Relaxed structures from a DFT study of NH3 adsorbed on bare rutile TiO2(110)

They can include metastable forms and reference structures, such as a clean host or a free molecule. Learned potentials proposed many of the starting structures, and made any amorphous part.

A slab (H15NO78Ti36), relaxed in r2SCAN+rVV10 with the first 54 atoms held:
130
Lattice="10.9719 0 0 3.3121 10.4601 0 0 0 27" pbc="T T F"
H 0.693 0.504 5
H 3.074 2.247 5
H 5.455 3.991 5
H 7.835 5.734 5
H 10.216 7.477 5
H 12.597 9.221 5
H 6.201 1.511 5.433
O 2.484 1.582 5.391
O 4.865 3.325 5.391
H 8.581 3.255 5.433
H 10.962 4.998 5.433
O 7.245 5.068 5.391
H 2.371 6.741 5.433
O 9.626 6.812 5.391
H 4.751 8.485 5.433
O 12.007 8.555 5.391
H 7.132 10.228 5.433
O 3.415 10.299 5.391
O 6.676 0.872 6.001
O 9.057 2.615 6.001
O 11.438 4.358 6.001
O 2.846 6.102 6.001
O 5.227 7.845 6.001
O 7.608 9.588 6.001
Ti 0 0 7.27
Ti 5.486 0 7.27
O 9.032 0.152 7.27
O 4.321 1.591 7.27
Ti 2.381 1.743 7.27
Ti 7.867 1.743 7.27
O 11.413 1.895 7.27
O 6.701 3.335 7.27
Ti 4.761 3.487 7.27
Ti 10.247 3.487 7.27
O 2.821 3.639 7.27
O 9.082 5.078 7.27
Ti 1.656 5.23 7.27
Ti 7.142 5.23 7.27
O 5.202 5.382 7.27
O 11.463 6.821 7.27
Ti 4.037 6.973 7.27
Ti 9.523 6.973 7.27
O 7.583 7.125 7.27
O 2.871 8.565 7.27
Ti 6.417 8.717 7.27
Ti 11.903 8.717 7.27
O 9.963 8.869 7.27
O 5.252 10.308 7.27
O 6.676 0.872 8.538
O 9.057 2.615 8.538
O 11.438 4.358 8.538
O 2.846 6.102 8.538
O 5.227 7.845 8.538
O 7.608 9.588 8.538
O 2.39 1.721 9.306
O 4.786 3.475 9.301
O 7.164 5.216 9.308
O 9.541 6.957 9.301
O 11.938 8.712 9.306
O 3.334 10.446 9.314
Ti 3.594 2.569 10.435
Ti 10.764 7.824 10.434
Ti 1.203 0.817 10.512
O 2.432 4.179 10.543
Ti 5.987 4.322 10.468
O 4.815 5.92 10.546
Ti 8.375 6.066 10.468
O 7.197 7.665 10.547
O 9.576 9.41 10.543
Ti 13.161 9.569 10.513
O 8.641 0.696 10.557
O 4.74 1.028 10.559
O 11.023 2.439 10.557
O 7.12 2.773 10.563
O 9.502 4.517 10.562
O 11.884 6.258 10.559
O 3.293 7.998 10.572
O 5.676 9.742 10.572
Ti 6.706 0.842 10.68
Ti 9.088 2.582 10.683
Ti 11.469 4.329 10.68
Ti 2.875 6.07 10.678
Ti 5.262 7.809 10.681
Ti 7.639 9.557 10.678
O 2.405 1.75 11.829
O 4.776 3.481 11.841
O 7.157 5.224 11.847
O 9.537 6.968 11.841
O 11.903 8.705 11.828
O 3.328 10.452 11.864
O 6.692 0.855 12.531
O 9.072 2.606 12.531
O 11.459 4.345 12.531
O 2.872 6.07 12.528
O 5.262 7.808 12.528
O 7.641 9.561 12.528
Ti 2.409 1.731 13.613
Ti 4.778 3.475 13.63
Ti 7.16 5.218 13.639
Ti 9.54 6.962 13.629
Ti 11.918 8.694 13.613
Ti 3.324 10.454 13.778
O 9.056 0.085 13.945
O 11.481 1.861 13.946
O 2.838 8.56 13.904
O 5.278 10.346 13.906
O 4.319 1.622 13.955
Ti 7.879 1.735 14.005
O 6.694 3.363 13.967
Ti 10.264 3.481 14.005
O 2.878 3.59 13.97
O 9.069 5.102 13.967
Ti 1.676 5.212 14.01
O 5.254 5.332 13.979
O 11.445 6.841 13.955
Ti 4.054 6.952 13.996
O 7.626 7.069 13.98
Ti 6.444 8.703 13.996
O 10.004 8.808 13.971
Ti 8.821 10.445 14.01
O 6.699 0.856 15.079
O 9.097 2.572 15.077
O 11.457 4.341 15.079
O 2.862 6.099 15.075
O 5.205 7.886 15.078
O 7.616 9.581 15.076
N 3.436 10.303 16
H 4.038 9.505 16.2
H 0.521 0.672 16.429
H 13.505 10.147 16.435
